Relaxed structures from a DFT study of interstitial O in amorphous In-Zn oxide (In:Zn = 5:1)

They can include metastable forms and reference structures, such as a clean host or a free molecule. Learned potentials proposed many of the starting structures, and made any amorphous part.

A periodic cell (In60O103Zn12, charge -2), relaxed in HSE06:
175
Lattice="13.2983 0 0 0 13.2983 0 0 0 13.2983" pbc="T T T"
O 5.949 11.204 0.003
In 12.485 5.392 0.235
Zn 6.372 13.141 0.175
O 10.995 6.946 0.335
In 7.849 10.294 0.333
In 6.814 5.364 0.433
In 0.56 11.803 0.381
O 0.797 0.737 0.47
O 0.454 3.763 0.508
In 4.258 7.449 0.466
O 8.24 8.225 0.507
In 11.094 9.067 0.743
O 2.812 12.106 0.704
In 10.283 12.893 0.816
O 3.298 2.617 0.901
O 0.598 6.834 0.914
O 13.143 9.78 0.942
O 3.014 8.958 1.009
O 9.8 10.731 1.093
O 3.309 5.487 1.354
O 12.124 12.252 1.451
O 6.195 0.945 1.745
Zn 10.473 3.469 1.657
O 5.846 6.962 1.743
O 11.478 1.675 1.756
O 8.484 5.696 1.948
In 1.805 3.786 2.061
O 5.99 4.234 2.142
In 4.864 2.337 2.348
O 11.606 4.928 2.319
Zn 10.363 6.44 2.326
In 13.243 0.489 2.532
O 8.92 2.708 2.535
In 7.701 7.81 2.486
O 7.533 9.978 2.626
O 10.251 8.402 2.737
Zn 2.931 12.123 2.729
Zn 4.711 5.633 2.786
In 1.118 7.283 2.796
O 1.025 11.917 2.784
O 9.364 12.982 2.767
Zn 13.034 10.467 2.915
In 7.638 0.929 3.111
O 0.927 2.225 3.184
In 9.497 10.75 3.187
In 7.712 4.255 3.324
O 3.588 0.566 3.475
O 3.481 3.411 3.524
O 1.006 5.268 3.519
In 10.498 1.45 3.651
O 13.235 8.642 3.701
O 2.844 7.516 3.84
O 4.071 11.129 3.96
O 11.382 10.56 4.125
O 12.064 0.246 4.207
O 6.295 2.564 4.279
In 12.315 4.719 4.342
O 6.698 12.716 4.308
O 7.609 6.934 4.355
In 6.468 10.604 4.404
O 10.908 6.265 4.642
O 5.54 8.826 4.629
In 2.285 1.842 4.682
In 11.423 8.384 4.697
In 3.534 9.257 4.72
O 11.252 3.024 4.823
O 4.676 5.587 4.754
O 8.756 1.369 4.872
In 2.498 5.573 4.99
O 8.533 10.911 5.107
In 4.771 12.988 5.053
In 4.711 3.53 5.315
O 8.07 4.463 5.315
Zn 5.931 7.075 5.311
In 11.907 12.042 5.54
In 9.051 6.254 5.706
In 8.388 12.915 5.888
O 4.064 1.418 5.973
O 2.635 3.709 5.998
O 9.774 8.305 6.027
O 0.864 1.349 6.158
In 7.549 2.653 6.201
O 0.014 4.84 6.208
O 5.437 11.54 6.448
O 10.573 0.174 6.531
O 0.354 11.503 6.498
O 2.117 6.703 6.583
In 11.066 2.204 6.679
O 12.467 8.209 6.747
O 3.253 9.348 6.744
Zn 9.172 10.065 6.835
O 7.024 0.826 7.06
O 11.041 10.833 7.134
O 5.618 3.562 7.214
In 0.966 3.212 7.275
O 5.646 7.136 7.257
O 9.247 2.886 7.378
In 0.219 6.519 7.45
In 1.054 13.181 7.607
O 8.549 11.849 7.699
O 9.01 6.206 7.834
In 3.477 7.511 7.838
In 12.861 10.007 7.806
In 4.374 1.795 7.989
In 10.485 7.713 7.956
In 4.079 10.785 8.01
O 12.312 2.814 8.137
In 6.647 12.362 8.272
In 5.823 5.342 8.411
In 10.498 12.458 8.405
O 2.243 1.795 8.462
Zn 6.87 8.469 8.49
O 8.737 9.039 8.526
O 2.427 11.962 8.559
O 4.753 13.123 8.606
O 11.894 6.193 8.812
O 12.635 12.988 8.838
O 6.012 10.29 8.893
O 1.401 7.167 9.094
O 1.006 4.219 9.214
In 9.049 2.679 9.339
O 4.02 5.944 9.31
O 11.46 8.994 9.323
O 3.752 8.873 9.427
O 7.265 4.175 9.507
O 10.062 0.887 9.637
O 0.601 10.289 9.563
In 12.2 4.184 9.758
O 6.666 6.955 9.772
In 8.554 5.86 9.924
O 4.874 2.248 9.964
O 10.128 4.228 10.215
In 1.861 8.793 10.325
In 1.739 2.437 10.381
In 9.603 9.645 10.415
O 10.206 11.71 10.357
O 6.885 12.716 10.421
In 1.791 5.676 10.554
In 1.869 11.856 10.557
In 4.71 0.204 10.655
In 12.047 0.323 10.7
In 11.878 7.311 10.708
In 4.778 7.349 10.771
O 9.761 7.309 10.793
O 13.004 2.237 11.03
In 6.069 10.615 11.009
O 4.117 11.51 11.037
In 6.39 3.012 11.071
Zn 12.513 10.262 11.102
O 2.454 0.577 11.165
In 8.846 13.23 11.187
O 8.286 2.186 11.279
O 12.903 5.535 11.366
O 2.626 3.982 11.454
O 0.103 8.414 11.492
O 7.939 10.045 11.546
O 13.281 12.064 11.623
O 2.665 7.243 11.729
O 10.993 9.469 12.01
O 1.989 10.246 12.033
Zn 9.457 3.726 12.059
O 5.047 8.921 12.143
O 8.283 5.317 12.21
O 10.945 0.688 12.413
O 5.12 6.068 12.463
O 4.906 0.765 12.6
Zn 9.243 7.009 12.706
O 5.879 3.603 12.89
In 3.918 4.301 12.986
In 3.884 10.553 13.031
O 11.017 3.747 13.108
In 12.525 2.15 13.17
In 1.238 8.509 13.208
O 8.343 12.789 13.15
In 2.887 0.795 13.254
